Relaxed surfaces of Au2Sn3 (Pnma)

Miller indices refer to the conventional cell with roughly a = 16.5 Å, b = 4.3 Å, c = 6.8 Å. A slab's termination, or an adsorbate's site, needn't be the most stable one. Unless it was free, the lattice is the bulk crystal's, which may come from another functional.

A (611) slab (40 Au and 60 Sn atoms), relaxed in r2SCAN+rVV10 with the first 26 atoms held:
100
Lattice="8.0457 0 0 -2.5967 27.2565 0 0 0 24.1131" pbc="T T F"
Sn 5.197 11.64 10.263
Sn 5.407 20.951 10.286
Sn 0.633 2.711 10.4
Sn 3.865 23.103 11.522
Sn 7.137 4.863 11.636
Sn -0.699 14.174 11.659
Sn -0.224 23.326 11.746
Sn 3.39 14.331 11.933
Au -0.503 20.533 11.931
Au -2.326 25.09 11.899
Sn 3.115 5.117 11.97
Au 0.978 6.814 12
Au -0.747 11.323 12.005
Au 2.996 11.621 12.108
Au 1.271 16.13 12.114
Sn -0.865 17.827 12.143
Au 2.752 2.411 12.182
Sn 6.905 8.613 12.18
Au 1.978 25.111 12.214
Sn -0.124 26.874 12.367
Sn 2.948 8.77 12.454
Sn 3.157 18.081 12.477
Sn 3.833 27.097 12.591
Sn 1.616 20.233 13.713
Sn 4.888 1.993 13.828
Sn 5.097 11.304 13.85
Sn 2.643 1.883 7.188
Sn 6.711 1.737 7.273
Sn 4.895 19.212 7.346
Sn 4.718 9.936 7.401
Sn -0.195 10.869 7.364
Sn -0.087 20.117 7.361
Au 4.726 3.6 7.499
Au 4.016 26.279 7.63
Au 5.709 12.527 7.702
Au 5.803 21.799 7.735
Au 0.616 3.633 7.812
Sn 6.701 5.62 7.785
Sn 3.367 14.149 7.765
Au 3.627 16.804 7.764
Sn 3.795 23.614 7.823
Au 7.006 8.362 7.968
Sn -0.719 14.764 7.994
Au -0.877 17.578 7.954
Sn -0.437 23.749 8.082
Sn 2.699 5.339 8.34
Sn 1.254 7.749 9.367
Sn 1.44 17.057 9.366
Sn -1.911 25.987 9.351
Sn 2.021 26.198 9.542
Au 2.533 0.73 9.674
Au 1.754 23.398 9.687
Au 3.19 9.693 9.778
Au 1.435 14.199 9.751
Sn 1.093 11.481 9.938
Au 5.216 14.421 9.926
Au 3.475 19.054 9.919
Sn 1.313 20.688 9.858
Au 6.824 0.761 10.047
Au 4.971 5.228 10.002
Sn 5.214 7.886 9.957
Sn 5.412 17.092 9.984
Sn 4.716 2.47 10.105
Sn 5.579 20.473 14.008
Sn 4.883 5.852 14.13
Au 5.324 17.716 14.112
Au 3.471 22.183 14.066
Au 6.82 3.89 14.194
Au 5.078 8.523 14.187
Sn 1.156 11.463 14.175
Sn 5.081 15.058 14.157
Sn 0.937 2.256 14.256
Au -0.941 13.251 14.335
Au 0.814 8.745 14.362
Au -0.284 22.214 14.439
Au -2.101 26.803 14.426
Sn 5.677 24.002 14.571
Sn 0.81 5.887 14.747
Sn 0.995 15.195 14.746
Sn 1.564 24.213 14.762
Sn -0.45 17.605 15.773
Sn 0.089 26.451 16.031
Sn 2.968 8.18 16.119
Au 3.289 14.582 16.146
Au 3.126 5.366 16.159
Au 6.667 6.14 16.349
Sn 6.928 8.795 16.348
Sn 3.594 17.324 16.328
Au 1.633 19.311 16.301
Sn 3.903 26.587 16.29
Au 4.492 1.145 16.378
Au 4.586 10.417 16.411
Au 3.682 23.921 16.483
Au 5.569 19.344 16.614
Sn 2.444 12.074 16.749
Sn 5.577 13.008 16.712
Sn 2.336 2.827 16.752
Sn 5.4 3.732 16.767
Sn 3.583 21.207 16.84
Sn -0.394 21.061 16.925

A (301) slab (24 Au and 36 Sn atoms), relaxed in r2SCAN+rVV10 with the first 26 atoms held:
60
Lattice="4.2539 0 0 0 26.3309 0 0 0 28.4683" pbc="T T F"
Sn 3.19 6.733 11.439
Sn 3.19 24.698 11.43
Sn 3.19 15.443 11.646
Sn 1.063 21.752 12.532
Sn 1.063 4.131 12.74
Sn 1.063 12.498 12.749
Au 1.063 24.471 13.14
Au 3.19 20.138 13.163
Au 3.19 2.384 13.319
Au 1.063 6.807 13.368
Sn 1.063 9.648 13.389
Sn 1.063 18.236 13.498
Sn 1.063 0.76 13.901
Sn 3.19 15.418 14.567
Sn 3.19 24.273 14.97
Sn 3.19 6.531 15.079
Au 3.19 9.372 15.1
Au 1.063 13.795 15.15
Au 3.19 18.039 15.329
Au 1.063 22.372 15.305
Sn 3.19 3.68 15.72
Sn 3.19 12.047 15.728
Sn 3.19 20.757 15.936
Sn 1.063 0.735 16.822
Sn 1.063 9.445 17.03
Sn 1.063 17.812 17.038
Sn 3.19 20.613 7.617
Sn 1.063 16.507 8.194
Sn 1.063 24.796 8.371
Au 1.063 19.169 8.806
Au 3.19 14.957 8.876
Au 3.19 23.247 8.954
Au 1.063 1.036 9.07
Sn 1.063 3.736 9.16
Sn 1.063 13.104 9.207
Sn 1.063 21.759 9.698
Sn 3.19 10.095 10.324
Sn 3.19 18.855 10.648
Sn 3.19 1.263 10.755
Au 3.19 4.087 10.831
Au 1.063 8.506 10.883
Au 3.19 12.739 11.047
Au 1.063 17.025 11.026
Au 1.063 3.44 17.421
Au 3.19 25.484 17.443
Au 3.19 7.673 17.586
Au 1.063 12.092 17.637
Sn 1.063 14.915 17.713
Sn 1.063 23.654 17.82
Sn 1.063 6.084 18.145
Sn 3.19 20.75 18.771
Sn 3.19 3.074 19.261
Sn 3.19 12.443 19.308
Au 3.19 15.142 19.398
Au 1.063 19.263 19.514
Au 1.063 1.222 19.593
Au 3.19 23.341 19.662
Sn 3.19 17.714 20.097
Sn 3.19 26.002 20.274
Sn 1.063 21.896 20.851

A (101) slab (16 Au and 24 Sn atoms), relaxed in r2SCAN+rVV10:
40
Lattice="4.2539 0 0 0 17.8944 0 0 0 26.7992" pbc="T T F"
Sn 3.19 15.602 7.397
Au 1.063 13.941 7.807
Sn 1.063 0.194 7.932
Sn 3.19 12.083 8.281
Au 3.19 2.022 8.664
Sn 1.063 3.631 9.042
Sn 3.19 6.499 9.023
Au 1.063 10.817 9.673
Au 3.19 17.201 9.668
Sn 3.19 9.208 10.158
Sn 1.063 13.56 10.503
Au 1.063 5.864 10.694
Sn 1.063 16.378 11.125
Sn 3.19 1.353 11.532
Au 3.19 12.258 11.617
Au 1.063 3.013 11.784
Sn 3.19 4.844 12.237
Sn 1.063 7.793 12.621
Au 3.19 9.531 12.912
Sn 1.063 11.358 13.303
Sn 3.19 14.355 13.496
Au 1.063 16.183 13.888
Sn 3.19 0.026 14.178
Sn 1.063 2.975 14.562
Au 3.19 4.806 15.015
Au 1.063 13.455 15.182
Sn 1.063 6.466 15.267
Sn 3.19 9.336 15.674
Au 3.19 1.955 16.105
Sn 3.19 12.154 16.297
Sn 1.063 16.505 16.642
Au 1.063 8.513 17.131
Au 3.19 14.897 17.127
Sn 1.063 1.32 17.776
Sn 3.19 4.188 17.758
Au 1.063 5.797 18.136
Sn 1.063 13.63 18.518
Sn 3.19 7.625 18.867
Au 3.19 11.772 18.992
Sn 1.063 10.111 19.402

A (210) slab (24 Au and 36 Sn atoms), relaxed in r2SCAN+rVV10 with the first 20 atoms held:
60
Lattice="6.8292 0 0 0 18.5999 0 0 0 24.9478" pbc="T T F"
Sn 0.604 2.772 10.923
Sn 2.811 12.072 10.923
Au 4.957 3.832 11.468
Au 5.287 13.132 11.468
Sn 4.332 8.785 11.624
Sn 5.912 18.085 11.624
Au 1.6 0.422 12.106
Au 1.815 9.722 12.106
Sn 2.733 5.404 12.277
Sn 0.682 14.704 12.277
Sn 4.096 1.521 12.671
Sn 6.147 10.821 12.671
Au 5.229 6.503 12.842
Au 5.014 15.803 12.842
Sn 0.917 7.44 13.324
Sn 2.497 16.74 13.324
Au 1.873 3.093 13.48
Au 1.542 12.393 13.48
Sn 6.226 4.153 14.025
Sn 4.018 13.453 14.025
Sn 0.694 4.689 7.268
Sn 2.72 13.989 7.268
Sn 6.16 1.083 7.837
Sn 4.084 10.382 7.837
Au 5.062 5.564 8.106
Au 5.181 14.864 8.106
Sn 2.729 7.094 8.177
Sn 0.686 16.394 8.177
Au 1.668 2.263 8.403
Au 1.747 11.563 8.403
Sn 4.279 3.086 8.855
Sn 5.965 12.386 8.855
Au 5.162 8.258 9.074
Au 5.082 17.557 9.074
Sn 0.961 9.15 9.475
Sn 2.453 18.45 9.475
Au 2.182 4.839 9.708
Au 1.232 14.139 9.708
Sn 6.579 6.089 10.331
Sn 3.665 15.389 10.331
Sn 0.25 0.836 14.617
Sn 3.164 10.136 14.617
Au 4.647 2.086 15.24
Au 5.597 11.386 15.24
Sn 4.376 7.075 15.473
Sn 5.868 16.375 15.473
Au 1.748 7.968 15.873
Au 1.667 17.268 15.873
Sn 2.55 3.839 16.093
Sn 0.865 13.139 16.093
Au 5.161 4.662 16.545
Au 5.082 13.962 16.545
Au 1.767 1.361 16.842
Sn 6.144 9.131 16.771
Au 1.648 10.661 16.842
Sn 4.1 18.431 16.771
Sn 0.669 5.843 17.111
Sn 2.745 15.143 17.111
Sn 6.135 2.236 17.68
Sn 4.109 11.536 17.68

A (401) slab (24 Au and 36 Sn atoms), relaxed in r2SCAN+rVV10 with the first 22 atoms held:
60
Lattice="4.2539 0 0 0 31.934 0 0 0 24.9195" pbc="T T F"
Sn 3.19 0.31 10.677
Sn 3.19 26.457 10.705
Sn 1.063 11.752 11.103
Sn 1.063 6.198 11.201
Au 1.063 24.618 11.293
Au 1.063 8.934 11.464
Sn 3.19 17.629 11.496
Au 3.19 20.327 11.898
Au 3.19 4.544 12.009
Sn 3.19 23.103 12.134
Sn 1.063 29.474 12.165
Au 1.063 16.098 12.291
Au 1.063 0.315 12.402
Sn 1.063 3.014 12.804
Au 3.19 11.708 12.836
Au 3.19 27.958 13.007
Sn 3.19 14.444 13.099
Sn 3.19 8.89 13.197
Sn 1.063 20.332 13.623
Sn 1.063 26.119 13.595
Sn 3.19 0.365 14.242
Sn 3.19 6.152 14.214
Sn 3.19 27.682 7.479
Sn 1.063 0.027 7.565
Sn 1.063 5.355 7.678
Sn 3.19 11.706 7.912
Au 1.063 2.665 7.98
Au 1.063 18.537 8.19
Au 3.19 14.324 8.405
Au 3.19 30.517 8.385
Sn 1.063 23.72 8.611
Sn 3.19 17.01 8.66
Au 1.063 10.273 8.765
Au 1.063 26.44 8.851
Au 3.19 5.908 9.311
Sn 1.063 29.15 9.334
Au 3.19 22.204 9.36
Sn 3.19 8.63 9.494
Sn 3.19 3.107 9.619
Sn 1.063 14.512 10.034
Sn 1.063 20.495 9.983
Sn 1.063 17.524 14.669
Sn 1.063 11.965 14.831
Au 1.063 14.687 15.004
Sn 3.19 23.453 14.97
Au 1.063 30.504 14.953
Au 3.19 26.171 15.459
Sn 1.063 3.339 15.625
Au 3.19 10.275 15.557
Sn 3.19 28.906 15.641
Au 1.063 6.059 15.948
Au 1.063 22.093 15.931
Sn 1.063 8.73 16.278
Au 3.19 18.039 16.273
Au 3.19 1.962 16.552
Sn 3.19 15.348 16.58
Sn 3.19 20.658 16.765
Sn 1.063 24.947 16.828
Sn 1.063 0.328 17.165
Sn 3.19 4.807 17.422

A (212) slab (40 Au and 60 Sn atoms), relaxed in r2SCAN+rVV10 with the first 37 atoms held:
100
Lattice="10.9097 0 0 -4.2749 17.3763 0 0 0 26.8472" pbc="T T F"
Sn 6.157 9.136 11.273
Sn 2.214 14.895 11.536
Au 4.89 4.318 11.633
Sn 2.692 2.683 11.8
Sn 7.343 5.807 11.753
Au -2.496 12.927 11.878
Au 8.722 1.288 12.103
Sn 3.547 11.568 12.209
Au 1.264 9.924 12.263
Sn 3.829 0.07 12.446
Sn -0.956 8.329 12.412
Sn 5.961 14.207 12.649
Au -2.667 15.851 12.596
Au 5.06 7.111 12.756
Au 1.093 12.848 12.981
Sn 6.44 2.591 13.105
Sn 0.18 5.716 13.059
Au 8.893 4.081 13.226
Sn 7.294 10.88 13.323
Sn 3.35 16.639 13.585
Sn 2.84 8.32 13.808
Sn -1.104 14.078 14.071
Au 1.572 3.501 14.167
Sn 10.285 1.866 14.335
Sn 4.025 4.991 14.288
Au 5.097 12.111 14.413
Au 5.405 0.471 14.638
Sn 0.229 10.752 14.744
Au -2.053 9.108 14.797
Sn 6.636 7.513 14.947
Sn -3.763 16.63 14.981
Au 4.926 15.035 15.131
Sn 2.643 13.391 15.184
Au 1.743 6.295 15.29
Au -2.224 12.032 15.515
Sn 3.122 1.775 15.64
Sn 7.772 4.9 15.593
Sn -0.602 13.584 7.009
Sn 1.126 16.22 7.38
Sn 9.694 1.953 7.796
Sn 1.47 4.525 7.754
Au -2.186 11.46 7.829
Au 3.662 17.181 7.781
Au -3.08 14.287 7.962
Au 1.262 7.332 8.194
Sn 6.771 9.449 8.158
Sn 3.136 12.653 8.221
Au 3.785 5.891 8.271
Sn 6.518 6.331 8.356
Sn 3.429 1.033 8.491
Sn -0.684 9.379 8.749
Sn 5.552 15.511 8.697
Au 7.76 3.856 8.763
Sn -1.085 5.919 8.836
Sn 5.034 3.515 9.021
Au 0.906 13.874 9.278
Au 1.092 2.055 9.489
Au 4.622 10.724 9.635
Sn 6.863 12.369 9.696
Sn 2.358 9.292 9.785
Sn 7.004 1.198 9.922
Sn -1.613 15.108 10.081
Au 0.67 16.732 10.119
Au 8.351 7.869 10.154
Au 4.413 13.701 10.434
Sn 9.762 3.324 10.616
Au 1.122 4.84 10.639
Sn -0.23 11.779 10.668
Sn 3.151 6.591 10.837
Sn 6.573 17.286 10.847
Au 5.529 3.309 15.88
Sn 3.946 10.105 15.883
Sn 0.181 15.737 16.007
Sn -0.431 7.565 16.565
Sn 6.484 13.175 16.701
Sn 7.123 0.88 16.762
Au 9.24 2.63 16.769
Sn 0.681 4.205 16.91
Au 1.788 11.398 16.934
Au -1.97 16.979 17.142
Au 5.636 8.383 17.298
Sn 3.279 7.026 17.409
Sn 7.9 9.97 17.386
Sn 3.84 15.683 17.645
Au 9.242 5.478 17.767
Sn -0.76 12.647 17.818
Au 1.606 14.18 17.808
Au 6.49 15.712 17.764
Au -0.397 9.874 18.025
Au 5.428 11.145 18.066
Au 2.408 2.516 18.221
Sn 0.045 1.055 18.279
Sn 4.44 4.4 18.274
Au 5.077 1.623 18.447
Sn 7.323 3.414 18.781
Sn 6.917 6.529 18.781
Sn 2.148 9.403 18.911
Sn 0.238 16.426 19.012
Sn 3.304 12.374 19.171
Sn -2.294 14.849 19.182

A (011) slab (24 Au and 36 Sn atoms), relaxed in r2SCAN+rVV10 with the first 20 atoms held:
60
Lattice="8.0457 0 0 0 16.54 0 0 0 24.2767" pbc="T T F"
Sn 6.23 3.925 10.751
Sn 2.207 4.345 10.751
Sn 2.473 9.594 10.917
Sn 6.429 9.907 10.875
Sn 2.407 14.903 10.875
Sn 6.496 15.217 10.917
Au 4.294 0.132 12.051
Au 0.32 2.872 12.082
Au 4.343 5.398 12.082
Au 0.271 8.138 12.051
Au 4.575 8.402 12.226
Au 0.503 11.142 12.195
Au 4.526 13.668 12.195
Au 0.552 16.408 12.226
Sn 6.396 1.324 13.36
Sn 2.439 1.637 13.401
Sn 6.462 6.633 13.401
Sn 2.373 6.947 13.36
Sn 2.639 12.195 13.526
Sn 6.662 12.615 13.526
Sn 4.267 9.36 7.347
Sn 0.244 15.45 7.347
Sn 0.643 9.583 7.419
Sn 4.666 15.227 7.419
Sn 7.572 3.145 7.535
Sn 3.549 5.125 7.535
Au 6.341 0.699 8.203
Au 2.318 7.571 8.203
Au 2.211 2.919 8.433
Au 6.234 5.351 8.433
Au 6.552 8.391 8.564
Au 2.575 11.089 8.638
Au 6.598 13.721 8.638
Au 2.529 16.419 8.564
Sn 0.459 1.257 9.796
Sn 4.358 1.695 9.789
Sn 0.335 6.575 9.789
Sn 4.482 7.013 9.796
Sn 4.758 12.145 9.866
Sn 0.735 12.665 9.866
Sn 4.11 3.875 14.41
Sn 0.088 4.395 14.41
Sn 0.364 9.527 14.481
Sn 4.51 9.965 14.488
Sn 0.487 14.845 14.488
Sn 4.387 15.283 14.481
Au 6.293 2.819 15.639
Au 2.27 5.451 15.639
Au 2.317 0.121 15.713
Au 6.34 8.149 15.713
Au 6.658 11.189 15.843
Au 2.635 13.621 15.843
Au 2.528 8.97 16.074
Au 6.551 15.841 16.074
Sn 1.296 11.415 16.742
Sn 5.319 13.395 16.742
Sn 4.602 1.09 16.93
Sn 0.18 1.313 16.858
Sn 4.203 6.957 16.858
Sn 0.579 7.18 16.93

A (311) slab (32 Au and 48 Sn atoms), relaxed in r2SCAN+rVV10 with the first 36 atoms held:
80
Lattice="8.0457 0 0 -1.2984 19.7714 0 0 0 26.3643" pbc="T T F"
Sn 0.433 1.077 11.151
Sn 1.108 14.149 11.229
Sn 4.456 1.427 11.381
Sn 6.971 7.706 11.375
Sn 5.197 14.388 11.435
Au 4.769 5.867 11.527
Sn 2.882 7.99 11.512
Au 3.227 12.392 11.656
Au 1.271 19.238 11.687
Sn 2.915 3.868 11.832
Au 1.027 5.992 11.817
Sn -0.699 17.242 11.909
Sn 6.871 4.153 11.969
Sn 1.341 10.431 11.963
Sn 3.39 17.481 12.115
Sn 5.364 10.782 12.192
Au 6.592 1.58 13.072
Au -0.747 14.668 13.183
Au 2.996 14.984 13.181
Au 5.001 8.301 13.293
Sn 6.905 12.171 14.249
Sn 4.931 18.87 14.172
Sn 4.722 5.728 14.395
Sn 0.908 19.221 14.402
Au 2.52 3.889 14.547
Sn 0.633 6.012 14.532
Sn 2.948 12.41 14.456
Au 0.978 10.414 14.677
Au -0.978 17.259 14.708
Au 6.824 4.013 14.838
Sn 0.666 1.89 14.852
Sn 5.097 15.264 14.929
Sn 4.622 2.175 14.989
Sn 7.137 8.453 14.983
Sn 1.141 15.503 15.135
Sn 3.115 8.804 15.213
Au -0.485 18.819 7.5
Au 1.345 12.036 7.644
Sn 0.904 9.415 8.109
Sn 3.453 16.371 8.175
Sn 6.643 3.358 8.346
Sn -0.572 16.232 8.315
Sn 3.082 3.303 8.568
Au 6.723 7.742 8.557
Au 5.395 14.448 8.626
Au 4.892 1.337 8.67
Sn 4.88 5.739 8.782
Au 3.074 7.835 8.79
Sn 0.902 6.149 8.947
Sn 4.884 9.856 8.872
Sn 3.628 12.473 8.91
Sn 1.799 19.112 8.873
Sn 5.571 19.403 9.165
Sn -0.619 12.765 9.283
Au 0.753 3.542 9.993
Au 1.483 16.593 10.138
Au 5.275 16.94 10.201
Au 7.271 10.232 10.265
Au 3.024 19.42 16.099
Au 5.02 12.712 16.163
Au 0.766 13.058 16.226
Au 2.795 6.338 16.371
Sn 2.868 16.887 17.081
Sn 4.724 10.249 17.199
Sn 2.645 3.732 17.418
Sn 6.71 0.025 17.492
Sn 0.451 10.54 17.491
Sn 6.667 17.178 17.454
Au 0.473 2.045 17.574
Sn 6.713 4.141 17.583
Au 6.701 8.543 17.694
Au 4.9 15.204 17.738
Au 4.87 2.139 17.807
Sn 0.466 6.578 17.796
Sn 4.95 6.522 18.018
Sn 2.821 13.42 18.049
Sn 6.842 13.281 18.189
Sn 2.643 0.465 18.255
Au 0.904 17.616 18.72
Au 2.735 10.832 18.865

A (401) slab (24 Au and 36 Sn atoms), relaxed in r2SCAN+rVV10 with the first 20 atoms held:
60
Lattice="4.2539 0 0 0 31.934 0 0 0 24.2999" pbc="T T F"
Sn 3.19 0.31 10.677
Sn 3.19 26.457 10.705
Sn 1.063 11.752 11.103
Sn 1.063 6.198 11.201
Au 1.063 24.618 11.293
Au 1.063 8.934 11.464
Sn 3.19 17.629 11.496
Au 3.19 20.327 11.898
Au 3.19 4.544 12.009
Sn 3.19 23.103 12.134
Sn 1.063 29.474 12.165
Au 1.063 16.098 12.291
Au 1.063 0.315 12.402
Sn 1.063 3.014 12.804
Au 3.19 11.708 12.836
Au 3.19 27.958 13.007
Sn 3.19 14.444 13.099
Sn 3.19 8.89 13.197
Sn 1.063 20.332 13.623
Sn 1.063 26.119 13.595
Sn 3.19 20.236 7.164
Sn 3.19 27.655 7.478
Sn 1.063 0.016 7.593
Sn 1.063 5.329 7.703
Sn 3.19 11.782 7.863
Au 1.063 18.674 7.921
Au 1.063 2.647 8.01
Au 3.19 14.404 8.442
Au 3.19 30.493 8.396
Sn 3.19 17.12 8.615
Sn 1.063 23.704 8.638
Au 1.063 10.335 8.743
Au 1.063 26.42 8.844
Au 3.19 5.943 9.304
Au 3.19 22.106 9.264
Sn 1.063 29.128 9.334
Sn 3.19 8.678 9.504
Sn 3.19 3.106 9.631
Sn 1.063 14.49 10.045
Sn 1.063 20.407 10.02
Sn 3.19 0.235 14.28
Sn 3.19 6.153 14.255
Sn 1.063 17.536 14.668
Sn 1.063 11.964 14.796
Au 1.063 14.699 14.996
Sn 3.19 23.448 14.966
Au 1.063 30.471 15.036
Au 3.19 26.156 15.456
Au 3.19 10.307 15.557
Sn 1.063 3.522 15.685
Sn 3.19 28.872 15.662
Au 1.063 6.238 15.858
Au 1.063 22.083 15.904
Au 3.19 17.995 16.29
Au 3.19 1.968 16.379
Sn 1.063 8.86 16.437
Sn 3.19 15.313 16.596
Sn 3.19 20.627 16.707
Sn 1.063 24.922 16.822
Sn 1.063 0.406 17.136

A (100) slab (16 Au and 24 Sn atoms), relaxed in r2SCAN+rVV10:
40
Lattice="6.8292 0 0 0 8.5078 0 0 0 30.5566" pbc="T T F"
Sn 2.92 1.15 8.04
Sn 2.931 5.191 8.03
Sn 6.01 3.184 8.203
Sn 6.407 7.436 8.354
Au 1.695 3.178 9.443
Au 2.199 7.419 9.47
Au 5.121 0.993 9.729
Au 5.115 5.374 9.739
Sn 0.777 0.965 10.885
Sn 0.775 5.381 10.891
Sn 4.189 3.175 11.101
Sn 4.356 7.445 11.371
Au 1.766 3.166 12.429
Au 1.813 7.431 12.502
Sn 6.059 3.185 13.516
Sn 6.153 7.432 13.734
Sn 2.861 1.074 13.924
Sn 2.764 5.268 13.938
Au 5.227 5.252 15.099
Au 5.346 1.117 15.152
Au 1.471 3.11 15.402
Au 1.593 7.481 15.455
Sn 3.956 3.153 16.63
Sn 4.056 7.467 16.616
Sn 0.666 5.302 16.823
Sn 0.758 1.041 17.036
Au 5.053 1.061 18.126
Au 5.005 5.304 18.052
Sn 2.464 5.287 19.186
Sn 2.629 1.051 19.453
Sn 6.037 3.263 19.671
Sn 6.044 7.353 19.664
Au 1.694 3.231 20.824
Au 1.706 7.359 20.814
Au 5.124 1.048 21.112
Au 4.621 5.318 21.09
Sn 0.415 5.298 22.201
Sn 0.81 1.04 22.35
Sn 3.896 3.075 22.512
Sn 3.888 7.545 22.528

A (111) slab (24 Au and 36 Sn atoms), relaxed in r2SCAN+rVV10 with the first 22 atoms held:
60
Lattice="8.0457 0 0 2.2491 16.9296 0 0 0 25.5936" pbc="T T F"
Sn 6.496 13.202 10.775
Au 8.548 8.948 11.155
Sn 6.462 4.286 11.372
Sn 2.373 4.601 11.398
Sn 3.98 1.436 11.732
Au 4.526 11.416 11.694
Sn 8.003 1.845 11.822
Au 4.294 14.382 12.193
Au 8.598 14.087 12.308
Sn 2.639 9.694 12.68
Au 6.117 0.122 12.808
Sn 6.662 10.103 12.769
Sn 8.27 6.938 13.103
Sn 4.18 7.253 13.13
Au 2.094 2.591 13.347
Sn 6.396 15.267 13.727
Sn 2.439 15.564 13.834
Au 6.068 5.274 13.901
Au 2.326 5.494 14.128
Sn 8.203 12.135 14.195
Sn 4.247 12.432 14.302
Au 6.299 8.178 14.683
Sn 4.687 13.772 7.483
Sn 8.244 14.049 7.473
Au 6.599 11.978 8.331
Sn 5.212 1.274 8.417
Au 6.292 15.614 8.715
Au 2.558 14.866 8.757
Sn 0.966 3.552 8.974
Au 7.94 1.016 9.225
Sn 4.522 10.317 9.16
Sn 8.928 10.818 9.177
Sn 2.511 7.765 9.532
Sn 6.349 8.019 9.768
Au 4.283 3.372 9.861
Au 8.296 6.025 10.199
Sn 8.548 15.975 10.226
Sn 4.299 16.459 10.375
Au 4.522 6.19 10.605
Sn 2.394 12.864 10.628
Sn 8.144 3.768 14.782
Sn 4.269 3.435 14.863
Au 2.263 10.669 15.179
Sn 1.784 0.636 15.302
Sn 5.751 0.988 15.446
Au 2.155 13.623 15.741
Sn 8.056 9.567 16.32
Au 6.266 11.897 16.263
Au 6.128 16.15 16.318
Sn 4.557 9.735 16.354
Sn 1.664 6.859 16.486
Sn 6.407 6 16.642
Au 7.87 1.884 16.823
Sn 7.823 14.081 16.937
Sn 4.542 14.031 17.086
Au 3.519 4.511 17.256
Au 4.163 7.266 17.292
Au 0.653 4.538 17.457
Sn 2.366 2.118 18.013
Sn 5.873 3.298 18.13

A (001) slab (16 Au and 24 Sn atoms), relaxed in r2SCAN+rVV10:
40
Lattice="4.2539 0 0 0 16.54 0 0 0 26.7314" pbc="T T F"
Sn 3.19 15.102 6.811
Sn 3.19 4.122 7.326
Au 1.063 16.417 7.826
Sn 3.19 9.585 7.897
Au 1.063 2.83 8.347
Au 1.063 11.278 8.575
Sn 3.19 12.945 8.808
Au 1.063 8.064 8.937
Sn 3.19 1.205 9.049
Sn 3.19 6.373 9.183
Sn 1.063 15.232 10.353
Sn 1.063 3.787 10.915
Sn 1.063 9.971 10.978
Au 3.19 8.341 11.531
Au 3.19 13.702 11.496
Au 3.19 0.188 11.588
Au 3.19 5.345 11.753
Sn 1.063 12.398 12.545
Sn 1.063 6.887 12.74
Sn 1.063 1.407 12.817
Sn 3.19 15.133 13.914
Sn 3.19 9.653 13.992
Sn 3.19 4.142 14.186
Au 1.063 11.195 14.979
Au 1.063 16.352 15.144
Au 1.063 2.838 15.236
Au 1.063 8.199 15.201
Sn 3.19 6.569 15.753
Sn 3.19 12.753 15.816
Sn 3.19 1.308 16.378
Sn 1.063 10.167 17.548
Sn 1.063 15.335 17.682
Au 3.19 8.476 17.795
Sn 1.063 3.595 17.923
Au 3.19 5.262 18.156
Au 3.19 13.71 18.384
Sn 1.063 6.955 18.834
Au 3.19 0.123 18.906
Sn 1.063 12.418 19.406
Sn 1.063 1.438 19.921

A (001) slab (24 Au and 36 Sn atoms), relaxed in r2SCAN+rVV10:
60
Lattice="4.2539 0 0 0 16.54 0 0 0 33.5606" pbc="T T F"
Sn 3.19 15.112 6.788
Sn 3.19 3.986 7.22
Au 1.063 16.376 7.866
Sn 3.19 9.507 8.053
Au 1.063 2.796 8.381
Au 1.063 11.278 8.544
Sn 3.19 12.946 8.782
Au 1.063 7.921 9
Sn 3.19 1.163 9.083
Sn 3.19 6.219 9.11
Sn 1.063 15.189 10.37
Sn 1.063 3.902 10.88
Sn 1.063 9.978 10.946
Au 3.19 8.36 11.448
Au 3.19 13.662 11.477
Au 3.19 0.13 11.636
Au 3.19 5.407 11.77
Sn 1.063 12.355 12.551
Sn 1.063 1.529 12.655
Sn 1.063 6.943 12.742
Sn 3.19 14.998 13.934
Sn 3.19 9.604 13.984
Sn 3.19 4.341 14.278
Au 1.063 16.395 14.935
Au 1.063 11.194 15.009
Au 1.063 2.859 15.129
Au 1.063 8.14 15.212
Sn 3.19 12.722 15.856
Sn 3.19 1.325 16.144
Sn 3.19 6.644 16.113
Sn 1.063 9.896 17.448
Sn 1.063 15.215 17.416
Sn 1.063 3.818 17.705
Au 3.19 8.4 18.348
Au 3.19 13.681 18.432
Au 3.19 0.145 18.626
Au 3.19 5.346 18.551
Sn 1.063 12.199 19.282
Sn 1.063 1.542 19.627
Sn 1.063 6.936 19.577
Sn 3.19 9.597 20.818
Sn 3.19 15.011 20.905
Sn 3.19 4.186 21.01
Au 1.063 11.133 21.791
Au 1.063 16.41 21.925
Au 1.063 2.878 22.084
Au 1.063 8.18 22.113
Sn 3.19 6.562 22.615
Sn 3.19 12.638 22.681
Sn 3.19 1.351 23.191
Sn 1.063 10.321 24.45
Sn 1.063 15.377 24.478
Au 3.19 8.619 24.561
Sn 1.063 3.594 24.778
Au 3.19 5.262 25.017
Au 3.19 13.744 25.179
Sn 1.063 7.033 25.507
Au 3.19 0.164 25.694
Sn 1.063 12.554 26.341
Sn 1.063 1.428 26.773
